Relaxed crystal structures

Ca2AuTaO6 (P21/m), relaxed in r2SCAN:
{"group": "P2_1/m", "cell": {"a": 6.098, "b": 7.406, "c": 6.054, "beta": 106.8}, "sites": [["Au", "2a", 0, 0, 0], ["Ca", "2e", 0.046, 0.25, 0.5412], ["Ca", "2e", 0.5275, 0.25, 0.0751], ["Ta", "2d", 0.5, 0, 0.5], ["O", "2e", 0.1052, 0.25, 0.9328], ["O", "2e", 0.3891, 0.25, 0.4444], ["O", "4f", 0.2415, 0.5513, 0.6159], ["O", "4f", 0.3324, 0.5456, 0.1605]]}

Sr2AuTaO6 (P21/m), relaxed in r2SCAN:
{"group": "P2_1/m", "cell": {"a": 6.336, "b": 7.609, "c": 6.137, "beta": 106.49}, "sites": [["Au", "2a", 0, 0, 0], ["Sr", "2e", 0.0386, 0.25, 0.5308], ["Sr", "2e", 0.5142, 0.25, 0.0517], ["Ta", "2d", 0.5, 0, 0.5], ["O", "2e", 0.0915, 0.25, 0.9458], ["O", "2e", 0.4138, 0.25, 0.463], ["O", "4f", 0.2579, 0.5399, 0.6316], ["O", "4f", 0.3158, 0.5381, 0.1734]]}

Mg2AuTaO6 (P21/m), relaxed in r2SCAN:
{"group": "P2_1/m", "cell": {"a": 5.693, "b": 7.212, "c": 5.744, "beta": 105.61}, "sites": [["Au", "2a", 0, 0, 0], ["Mg", "2e", 0.0368, 0.25, 0.5413], ["Mg", "2e", 0.5446, 0.25, 0.0773], ["Ta", "2d", 0.5, 0, 0.5], ["O", "2e", 0.128, 0.25, 0.9088], ["O", "2e", 0.3478, 0.25, 0.4335], ["O", "4f", 0.2255, 0.5728, 0.6143], ["O", "4f", 0.3496, 0.5585, 0.1472]]}

Sr2AgTaO6 (P21/m), relaxed in r2SCAN:
{"group": "P2_1/m", "cell": {"a": 5.994, "b": 7.754, "c": 6.038, "beta": 100.39}, "sites": [["Ag", "2a", 0, 0, 0], ["Sr", "2e", 0.0182, 0.25, 0.5502], ["Sr", "2e", 0.5189, 0.25, 0.0454], ["Ta", "2d", 0.5, 0, 0.5], ["O", "2e", 0.0947, 0.25, 0.9678], ["O", "2e", 0.4224, 0.25, 0.4751], ["O", "4f", 0.248, 0.5373, 0.6591], ["O", "4f", 0.3056, 0.5389, 0.1965]]}

Ba2AuTaO6 (P21/m), relaxed in r2SCAN:
{"group": "P2_1/m", "cell": {"a": 6.354, "b": 7.8, "c": 6.226, "beta": 103.02}, "sites": [["Au", "2a", 0, 0, 0], ["Ba", "2e", 0.0079, 0.25, 0.5285], ["Ba", "2e", 0.5093, 0.25, 0.0092], ["Ta", "2d", 0.5, 0, 0.5], ["O", "2e", 0.0911, 0.25, 0.9815], ["O", "2e", 0.4408, 0.25, 0.4756], ["O", "4f", 0.2866, 0.5207, 0.6832], ["O", "4f", 0.2713, 0.5422, 0.2262]]}
